Relaxed structures from a DFT study of cyclo[CH2CH2CH2CH2CH2CH] adsorbed on Mo(111)

They can include metastable forms and reference structures, such as a clean host or a free molecule. Learned potentials proposed many of the starting structures, and made any amorphous part.

A slab (C6H11Mo84), relaxed in rev-vdW-DF2 with the first 42 atoms held:
101
Lattice="11.7814 0 0 -5.8907 10.203 0 0 0 27.5" pbc="T T F"
Mo 9.257 0.486 6
Mo 1.683 1.943 6
Mo 5.891 3.401 6
Mo -1.683 4.859 6
Mo 2.525 6.316 6
Mo 6.732 7.774 6
Mo -0.841 9.231 6
Mo 6.732 0.972 6.909
Mo -0.841 2.429 6.909
Mo 3.366 3.887 6.909
Mo 7.574 5.344 6.909
Mo 0 6.802 6.909
Mo 4.208 8.26 6.909
Mo -3.366 9.717 6.909
Mo 0 0 7.818
Mo 4.208 1.458 7.818
Mo 8.415 2.915 7.818
Mo 0.842 4.373 7.818
Mo 5.049 5.83 7.818
Mo -2.525 7.288 7.818
Mo 1.683 8.745 7.818
Mo 9.257 0.486 8.727
Mo 1.683 1.943 8.727
Mo 5.891 3.401 8.727
Mo -1.683 4.859 8.727
Mo 2.525 6.316 8.727
Mo 6.732 7.774 8.727
Mo -0.841 9.231 8.727
Mo 6.732 0.972 9.636
Mo -0.841 2.429 9.636
Mo 3.366 3.887 9.636
Mo 7.574 5.344 9.636
Mo 0 6.802 9.636
Mo 4.208 8.26 9.636
Mo -3.366 9.717 9.636
Mo 0 0 10.545
Mo 4.208 1.458 10.545
Mo 8.415 2.915 10.545
Mo 0.842 4.373 10.545
Mo 5.049 5.83 10.545
Mo -2.525 7.288 10.545
Mo 1.683 8.745 10.545
Mo 9.257 0.486 11.465
Mo 1.682 1.947 11.466
Mo 5.892 3.403 11.465
Mo -1.683 4.859 11.466
Mo 2.526 6.316 11.466
Mo 6.732 7.772 11.464
Mo -0.84 9.23 11.466
Mo 7.58 5.338 12.343
Mo 6.735 0.97 12.391
Mo -0.848 2.427 12.399
Mo 3.368 3.888 12.4
Mo -0.007 6.797 12.397
Mo 4.207 8.246 12.397
Mo -3.367 9.71 12.39
Mo 11.775 0.002 13.292
Mo 4.2 1.458 13.289
Mo 8.408 2.933 13.291
Mo 0.837 4.373 13.296
Mo 5.064 5.826 13.302
Mo -2.541 7.267 13.29
Mo 1.68 8.74 13.288
Mo 6.735 7.757 14.25
Mo 9.25 0.488 14.282
Mo 1.678 1.949 14.286
Mo 5.898 3.409 14.254
Mo -1.713 4.859 14.284
Mo 2.526 6.309 14.289
Mo -0.855 9.217 14.279
Mo 6.724 0.971 15.011
Mo -0.861 2.436 15.031
Mo 3.381 3.894 15.031
Mo -0.024 6.798 15.027
Mo 4.213 8.239 15.027
Mo -3.377 9.709 15.014
Mo 7.541 5.343 15.084
Mo 11.766 0.003 15.736
Mo 4.196 1.443 15.734
Mo 0.844 4.374 15.742
Mo 1.676 8.737 15.735
Mo 8.425 2.812 15.791
Mo 5.03 5.831 15.799
Mo -2.485 7.366 15.792
C 7.114 5.425 17.313
H 6.884 3.254 17.544
H -4.07 7.525 17.537
H 6.047 5.632 17.669
H 8.586 3.904 17.762
H -2.734 6.287 17.759
C 7.492 4.09 17.967
C 7.963 6.524 17.962
C 7.351 4.091 19.497
C 7.834 6.582 19.493
H 6.282 4.221 19.746
H 6.794 6.862 19.741
H 7.662 3.117 19.908
H -3.295 7.371 19.9
H -2.533 5.016 19.959
C 8.174 5.225 20.117
H 8.018 5.257 21.207

A slab (C6H11Mo84), relaxed in rev-vdW-DF2 with the first 42 atoms held:
101
Lattice="11.7814 0 0 -5.8907 10.203 0 0 0 27.5" pbc="T T F"
Mo 9.257 0.486 6
Mo 1.683 1.943 6
Mo 5.891 3.401 6
Mo -1.683 4.859 6
Mo 2.525 6.316 6
Mo 6.732 7.774 6
Mo -0.841 9.231 6
Mo 6.732 0.972 6.909
Mo -0.841 2.429 6.909
Mo 3.366 3.887 6.909
Mo 7.574 5.344 6.909
Mo 0 6.802 6.909
Mo 4.208 8.26 6.909
Mo -3.366 9.717 6.909
Mo 0 0 7.818
Mo 4.208 1.458 7.818
Mo 8.415 2.915 7.818
Mo 0.842 4.373 7.818
Mo 5.049 5.83 7.818
Mo -2.525 7.288 7.818
Mo 1.683 8.745 7.818
Mo 9.257 0.486 8.727
Mo 1.683 1.943 8.727
Mo 5.891 3.401 8.727
Mo -1.683 4.859 8.727
Mo 2.525 6.316 8.727
Mo 6.732 7.774 8.727
Mo -0.841 9.231 8.727
Mo 6.732 0.972 9.636
Mo -0.841 2.429 9.636
Mo 3.366 3.887 9.636
Mo 7.574 5.344 9.636
Mo 0 6.802 9.636
Mo 4.208 8.26 9.636
Mo -3.366 9.717 9.636
Mo 0 0 10.545
Mo 4.208 1.458 10.545
Mo 8.415 2.915 10.545
Mo 0.842 4.373 10.545
Mo 5.049 5.83 10.545
Mo -2.525 7.288 10.545
Mo 1.683 8.745 10.545
Mo 9.258 0.485 11.464
Mo 1.685 1.941 11.466
Mo 5.891 3.4 11.464
Mo -1.686 4.86 11.466
Mo 2.526 6.318 11.463
Mo 6.737 7.776 11.471
Mo -0.845 9.232 11.466
Mo 6.727 0.967 12.395
Mo -0.841 2.416 12.399
Mo 3.367 3.879 12.392
Mo 7.573 5.343 12.394
Mo -0.002 6.8 12.395
Mo 4.214 8.259 12.4
Mo -3.361 9.712 12.38
Mo 0.009 -0.001 13.289
Mo 4.197 1.44 13.298
Mo 8.416 2.913 13.286
Mo 0.83 4.371 13.289
Mo 5.039 5.832 13.287
Mo -2.53 7.306 13.303
Mo 1.682 8.744 13.291
Mo 1.677 1.93 14.244
Mo 9.255 0.479 14.266
Mo 5.885 3.395 14.284
Mo -1.697 4.871 14.283
Mo 2.51 6.31 14.273
Mo 6.73 7.792 14.265
Mo -0.852 9.236 14.295
Mo 6.734 0.968 15.024
Mo -0.838 2.403 15.017
Mo 3.346 3.878 15.013
Mo 7.555 5.351 15.018
Mo 0.002 6.804 15.024
Mo 4.204 8.262 15.022
Mo -3.401 9.73 15.113
Mo 8.407 2.913 15.73
Mo 0.819 4.376 15.735
Mo 5.032 5.816 15.729
Mo 1.682 8.737 15.743
Mo 4.263 1.527 15.763
Mo -2.496 7.208 15.752
Mo -5.832 10.199 15.861
H 5.766 8.688 17.376
H -3.453 9.031 17.354
C -4.164 9.9 17.443
H 10.873 0.866 17.701
H 3.263 1.248 17.759
H 1.095 2.425 17.826
C 6.338 9.366 18.101
C 2.396 0.776 18.291
C 11.3 0.288 18.574
C 1.446 1.885 18.731
H 6.547 8.65 18.921
H 4.519 10.06 19.06
H 2.855 0.316 19.191
H 1.977 2.615 19.361
C 0.235 1.304 19.461
H -0.461 2.108 19.75
H 0.562 0.808 20.394

A slab (C6H11Mo84), relaxed in rev-vdW-DF2 with the first 42 atoms held:
101
Lattice="11.7814 0 0 -5.8907 10.203 0 0 0 27.5" pbc="T T F"
Mo 9.257 0.486 6
Mo 1.683 1.943 6
Mo 5.891 3.401 6
Mo -1.683 4.859 6
Mo 2.525 6.316 6
Mo 6.732 7.774 6
Mo -0.841 9.231 6
Mo 6.732 0.972 6.909
Mo -0.841 2.429 6.909
Mo 3.366 3.887 6.909
Mo 7.574 5.344 6.909
Mo 0 6.802 6.909
Mo 4.208 8.26 6.909
Mo -3.366 9.717 6.909
Mo 0 0 7.818
Mo 4.208 1.458 7.818
Mo 8.415 2.915 7.818
Mo 0.842 4.373 7.818
Mo 5.049 5.83 7.818
Mo -2.525 7.288 7.818
Mo 1.683 8.745 7.818
Mo 9.257 0.486 8.727
Mo 1.683 1.943 8.727
Mo 5.891 3.401 8.727
Mo -1.683 4.859 8.727
Mo 2.525 6.316 8.727
Mo 6.732 7.774 8.727
Mo -0.841 9.231 8.727
Mo 6.732 0.972 9.636
Mo -0.841 2.429 9.636
Mo 3.366 3.887 9.636
Mo 7.574 5.344 9.636
Mo 0 6.802 9.636
Mo 4.208 8.26 9.636
Mo -3.366 9.717 9.636
Mo 0 0 10.545
Mo 4.208 1.458 10.545
Mo 8.415 2.915 10.545
Mo 0.842 4.373 10.545
Mo 5.049 5.83 10.545
Mo -2.525 7.288 10.545
Mo 1.683 8.745 10.545
Mo 9.258 0.486 11.468
Mo 1.683 1.944 11.467
Mo 5.89 3.401 11.466
Mo -1.684 4.859 11.466
Mo 2.522 6.317 11.465
Mo 6.731 7.777 11.463
Mo -0.841 9.233 11.464
Mo 6.732 0.963 12.398
Mo -0.844 2.422 12.401
Mo 3.369 3.888 12.402
Mo 7.566 5.34 12.399
Mo 0 6.803 12.394
Mo 4.202 8.262 12.352
Mo -3.37 9.716 12.392
Mo 4.203 1.462 13.291
Mo 8.406 2.918 13.296
Mo 0.84 4.368 13.293
Mo 5.037 5.842 13.27
Mo -2.529 7.28 13.289
Mo 1.697 8.745 13.293
Mo 5.871 10.192 13.3
Mo 6.716 7.767 14.241
Mo 9.245 0.466 14.287
Mo 1.668 1.935 14.29
Mo 5.879 3.41 14.279
Mo -1.691 4.856 14.286
Mo 2.529 6.327 14.253
Mo -0.838 9.231 14.283
Mo 6.725 0.966 15.032
Mo -0.856 2.415 15.027
Mo 3.374 3.911 15.032
Mo 7.54 5.353 15.029
Mo 0.004 6.797 15.02
Mo -3.378 9.702 15.012
Mo 4.215 8.226 15.076
Mo 4.196 1.454 15.736
Mo 8.404 2.92 15.739
Mo 0.835 4.358 15.735
Mo -2.53 7.287 15.733
Mo 0.035 0.034 15.759
Mo 5.019 5.895 15.824
Mo 1.58 8.754 15.79
C 4.471 7.754 17.395
H 2.872 9.229 17.535
H 2.331 7.475 17.642
H 5.241 8.523 17.647
H 4.227 5.616 17.921
H 5.964 6.174 17.854
C 3.116 8.212 17.949
C 4.921 6.479 18.151
C 3.07 8.351 19.479
C 4.905 6.635 19.679
H 2.051 8.631 19.796
H 3.738 9.179 19.779
H 2.793 6.255 19.935
H 5.651 7.399 19.959
H 5.213 5.687 20.149
C 3.517 7.059 20.161
H 3.519 7.184 21.255

A slab (C6H11Mo84), relaxed in rev-vdW-DF2 with the first 42 atoms held:
101
Lattice="11.7814 0 0 -5.8907 10.203 0 0 0 27.5" pbc="T T F"
Mo 9.257 0.486 6
Mo 1.683 1.943 6
Mo 5.891 3.401 6
Mo -1.683 4.859 6
Mo 2.525 6.316 6
Mo 6.732 7.774 6
Mo -0.841 9.231 6
Mo 6.732 0.972 6.909
Mo -0.841 2.429 6.909
Mo 3.366 3.887 6.909
Mo 7.574 5.344 6.909
Mo 0 6.802 6.909
Mo 4.208 8.26 6.909
Mo -3.366 9.717 6.909
Mo 0 0 7.818
Mo 4.208 1.458 7.818
Mo 8.415 2.915 7.818
Mo 0.842 4.373 7.818
Mo 5.049 5.83 7.818
Mo -2.525 7.288 7.818
Mo 1.683 8.745 7.818
Mo 9.257 0.486 8.727
Mo 1.683 1.943 8.727
Mo 5.891 3.401 8.727
Mo -1.683 4.859 8.727
Mo 2.525 6.316 8.727
Mo 6.732 7.774 8.727
Mo -0.841 9.231 8.727
Mo 6.732 0.972 9.636
Mo -0.841 2.429 9.636
Mo 3.366 3.887 9.636
Mo 7.574 5.344 9.636
Mo 0 6.802 9.636
Mo 4.208 8.26 9.636
Mo -3.366 9.717 9.636
Mo 0 0 10.545
Mo 4.208 1.458 10.545
Mo 8.415 2.915 10.545
Mo 0.842 4.373 10.545
Mo 5.049 5.83 10.545
Mo -2.525 7.288 10.545
Mo 1.683 8.745 10.545
Mo 9.258 0.484 11.47
Mo 1.684 1.942 11.468
Mo 5.889 3.404 11.465
Mo -1.685 4.859 11.465
Mo 2.525 6.317 11.466
Mo 6.73 7.775 11.464
Mo -0.839 9.232 11.465
Mo 4.203 8.261 12.342
Mo 6.734 0.961 12.399
Mo -0.843 2.418 12.401
Mo 3.369 3.886 12.397
Mo 7.564 5.342 12.395
Mo 0.002 6.799 12.391
Mo -3.372 9.714 12.39
Mo 4.206 1.456 13.29
Mo 8.408 2.917 13.291
Mo 0.834 4.368 13.291
Mo 5.033 5.855 13.301
Mo -2.527 7.285 13.29
Mo 1.705 8.74 13.296
Mo 5.87 10.183 13.296
Mo 9.255 0.465 14.269
Mo 1.668 1.929 14.28
Mo 5.877 3.409 14.278
Mo -1.701 4.857 14.278
Mo 2.522 6.33 14.256
Mo 6.712 7.779 14.252
Mo -0.82 9.226 14.277
Mo 6.733 0.962 15.023
Mo -0.852 2.416 15.023
Mo 3.364 3.898 15.024
Mo 7.546 5.356 15.027
Mo -0.001 6.795 15.02
Mo -3.369 9.708 15.013
Mo 4.208 8.238 15.108
Mo 4.203 1.455 15.736
Mo 8.389 2.928 15.733
Mo 0.823 4.355 15.735
Mo -2.523 7.29 15.736
Mo 0.058 0.029 15.803
Mo 5.05 5.792 15.793
Mo 1.608 8.721 15.808
C 4.354 7.789 17.351
H 10.532 0.487 17.466
H 2.224 7.268 17.493
H 6.351 8.689 17.507
H 2.33 9.9 17.469
H 4.719 6.727 17.585
C 2.993 7.849 18.072
C 5.386 8.673 18.079
C 2.514 9.269 18.39
C 4.886 10.087 18.391
H -0.233 0.451 18.935
H 1.558 9.236 18.936
H 3.03 7.297 19.036
H 5.686 8.216 19.048
C 3.569 10.058 19.169
H 9.105 0.88 19.362
H 3.735 9.576 20.15

A slab (C6H11Mo84), relaxed in rev-vdW-DF2 with the first 42 atoms held:
101
Lattice="11.7814 0 0 -5.8907 10.203 0 0 0 27.5" pbc="T T F"
Mo 9.257 0.486 6
Mo 1.683 1.943 6
Mo 5.891 3.401 6
Mo -1.683 4.859 6
Mo 2.525 6.316 6
Mo 6.732 7.774 6
Mo -0.841 9.231 6
Mo 6.732 0.972 6.909
Mo -0.841 2.429 6.909
Mo 3.366 3.887 6.909
Mo 7.574 5.344 6.909
Mo 0 6.802 6.909
Mo 4.208 8.26 6.909
Mo -3.366 9.717 6.909
Mo 0 0 7.818
Mo 4.208 1.458 7.818
Mo 8.415 2.915 7.818
Mo 0.842 4.373 7.818
Mo 5.049 5.83 7.818
Mo -2.525 7.288 7.818
Mo 1.683 8.745 7.818
Mo 9.257 0.486 8.727
Mo 1.683 1.943 8.727
Mo 5.891 3.401 8.727
Mo -1.683 4.859 8.727
Mo 2.525 6.316 8.727
Mo 6.732 7.774 8.727
Mo -0.841 9.231 8.727
Mo 6.732 0.972 9.636
Mo -0.841 2.429 9.636
Mo 3.366 3.887 9.636
Mo 7.574 5.344 9.636
Mo 0 6.802 9.636
Mo 4.208 8.26 9.636
Mo -3.366 9.717 9.636
Mo 0 0 10.545
Mo 4.208 1.458 10.545
Mo 8.415 2.915 10.545
Mo 0.842 4.373 10.545
Mo 5.049 5.83 10.545
Mo -2.525 7.288 10.545
Mo 1.683 8.745 10.545
Mo 9.258 0.485 11.471
Mo 1.687 1.946 11.466
Mo 5.896 3.39 11.459
Mo -1.685 4.859 11.466
Mo 2.516 6.316 11.461
Mo 6.738 7.78 11.461
Mo -0.843 9.231 11.465
Mo 6.731 0.963 12.402
Mo -0.843 2.422 12.402
Mo 3.368 3.883 12.398
Mo 7.569 5.337 12.397
Mo -0.002 6.798 12.399
Mo 4.206 8.253 12.399
Mo -3.368 9.714 12.399
Mo 5.048 5.817 13.217
Mo 11.776 0 13.284
Mo 4.203 1.46 13.291
Mo 8.409 2.916 13.291
Mo 0.839 4.367 13.292
Mo -2.53 7.282 13.291
Mo 1.678 8.743 13.285
Mo 9.247 0.481 14.293
Mo 1.671 1.934 14.295
Mo 5.876 3.422 14.285
Mo -1.687 4.855 14.294
Mo 2.542 6.307 14.265
Mo 6.71 7.748 14.263
Mo -0.845 9.229 14.292
Mo 6.727 0.967 15.023
Mo -0.85 2.418 15.028
Mo 3.375 3.905 15.029
Mo 7.541 5.351 15.027
Mo 0.006 6.794 15.021
Mo 4.208 8.233 15.03
Mo -3.376 9.701 15.018
Mo 4.197 1.454 15.734
Mo 8.405 2.914 15.735
Mo 0.827 4.363 15.737
Mo -2.527 7.286 15.736
Mo 0.016 0.023 15.751
Mo 1.632 8.749 15.755
Mo 5.022 5.865 15.854
H 2.869 8.126 17.51
H 5.237 8.979 17.499
C 4.854 6.31 17.969
H 5.233 5.249 18.071
H 2.752 5.748 18.146
H 6.838 7.207 18.121
C 3.481 6.419 18.631
C 5.854 7.267 18.617
C 2.968 7.856 18.602
C 5.342 8.704 18.591
H 6.065 9.4 19.044
H 1.97 7.941 19.06
H 3.585 9.882 19.095
C 3.954 8.85 19.215
H 3.549 6.102 19.694
H 6.015 6.98 19.679
H 4.027 8.66 20.302
